Relaxed surfaces of CoSeTe (Pca21)

Miller indices refer to the conventional cell with roughly a = 6.1 Å, b = 6.1 Å, c = 6.1 Å. A slab's termination, or an adsorbate's site, needn't be the most stable one. Unless it was free, the lattice is the bulk crystal's, which may come from another functional.

A (010) slab (8 Co, 8 Se and 8 Te atoms, net moment 7.7 μB), relaxed in RPBE:
24
Lattice="6.1666 0 0 0 6.1721 0 0 0 25.1066" pbc="T T F"
Se 0.864 0.867 7.104
Se 2.219 3.953 7.104
Co 0.143 3.011 7.935
Co 2.941 6.097 7.935
Te 3.861 2.297 8.466
Te 5.389 5.383 8.466
Te 0.773 2.273 10.284
Te 2.31 5.359 10.284
Co 3.137 3.036 11.051
Co 6.113 6.122 11.051
Se 3.872 0.759 11.79
Se 5.377 3.845 11.79
Se 0.789 0.759 13.317
Se 2.294 3.845 13.317
Co 0.053 3.036 14.056
Co 3.03 6.122 14.056
Te 3.856 2.273 14.823
Te 5.394 5.359 14.823
Te 0.778 2.297 16.641
Te 2.306 5.383 16.641
Co 3.226 3.011 17.171
Co 6.024 6.097 17.171
Se 3.948 0.867 18.003
Se 5.302 3.953 18.003

A (010) slab with CO2H added as an adsorbate (1 C, 8 Co, 1 H, 2 O, 8 Se and 8 Te atoms, net moment 6.8 μB), relaxed in RPBE with the first 12 atoms held:
28
Lattice="6.1666 0 0 0 6.1721 0 0 0 25.1066" pbc="T T F"
Se 0.864 0.867 5.854
Se 2.219 3.953 5.854
Co 0.143 3.011 6.685
Co 2.941 6.097 6.685
Te 3.861 2.297 7.216
Te 5.389 5.383 7.216
Te 0.773 2.273 9.034
Te 2.31 5.359 9.034
Co 3.137 3.036 9.801
Co 6.113 6.122 9.801
Se 3.872 0.759 10.54
Se 5.377 3.845 10.54
Se 0.793 0.765 12.053
Se 2.298 3.844 12.068
Co 0.051 3.036 12.803
Co 3.027 6.127 12.812
Te 5.392 5.359 13.538
Te 3.842 2.29 13.613
Te 0.753 2.308 15.317
Te 2.315 5.396 15.345
Co 6.033 6.105 15.856
Co 3.15 3.04 16.069
Se 3.998 0.831 16.694
Se 5.327 3.953 16.712
C 2.506 3.191 17.923
O 2.694 4.434 18.495
O 1.976 2.297 18.562
H 2.321 4.381 19.402

A (010) slab with CO2H added as an adsorbate (1 C, 8 Co, 1 H, 2 O, 8 Se and 8 Te atoms, net moment 6.8 μB), relaxed in RPBE with the first 12 atoms held:
28
Lattice="6.1666 0 0 0 6.1721 0 0 0 25.1066" pbc="T T F"
Se 0.864 0.867 5.854
Se 2.219 3.953 5.854
Co 0.143 3.011 6.685
Co 2.941 6.097 6.685
Te 3.861 2.297 7.216
Te 5.389 5.383 7.216
Te 0.773 2.273 9.034
Te 2.31 5.359 9.034
Co 3.137 3.036 9.801
Co 6.113 6.122 9.801
Se 3.872 0.759 10.54
Se 5.377 3.845 10.54
Se 0.788 0.763 12.065
Se 2.289 3.864 12.051
Co 0.053 3.05 12.813
Co 3.028 6.131 12.803
Te 3.849 2.28 13.532
Te 5.396 5.386 13.623
Te 0.751 2.32 15.306
Te 2.321 5.392 15.301
Co 3.197 3.025 15.839
Co 6.076 6.103 15.975
Se 3.885 0.883 16.675
Se 5.252 3.908 16.681
O 0.404 0.33 17.853
O 1.814 4.741 18.261
C 1.176 5.753 18.589
H 1.231 6.132 19.634
